Relaxed structures from a DFT study of a free-standing 0.61 nm diameter [110] nanowire of PtAl (P213); 14 atoms per repeat

They can include metastable forms, forms that only their symmetry keeps from distorting, and reference structures, such as a clean host or a free molecule. Many lattices were held, and may come from another functional.

A wire (7 Al and 7 Pt atoms), relaxed in PBEsol:
14
Lattice="6.8977 0 0 0 16.8 0 0 -8.4 14.5492" pbc="T F F"
Al 4.761 4.132 5.485
Pt 6.687 2.539 5.635
Pt 0.062 5.308 5.582
Al 2.02 3.469 6.022
Pt 2.872 5.757 6.255
Pt 4.188 2.131 6.693
Al 5.182 6.361 6.891
Pt 1.69 1.926 7.808
Al 0.74 5.945 7.765
Al 6.357 2.921 7.963
Al 3.195 5.842 8.728
Al 3.616 3.208 8.768
Pt 5.505 4.997 8.956
Pt 1.417 4.262 9.296

A wire (7 Al and 7 Pt atoms), relaxed in r2SCAN:
14
Lattice="6.8977 0 0 0 16.8 0 0 -8.4 14.5492" pbc="T F F"
Al 4.763 4.124 5.466
Pt 6.703 2.553 5.634
Pt 0.035 5.347 5.571
Al 2.035 3.459 6.006
Pt 2.876 5.754 6.24
Pt 4.189 2.13 6.693
Al 5.179 6.349 6.906
Pt 1.675 1.939 7.817
Al 0.739 5.929 7.761
Al 6.342 2.905 7.972
Al 3.197 5.841 8.707
Al 3.615 3.192 8.779
Pt 5.5 4.986 8.967
Pt 1.444 4.291 9.326
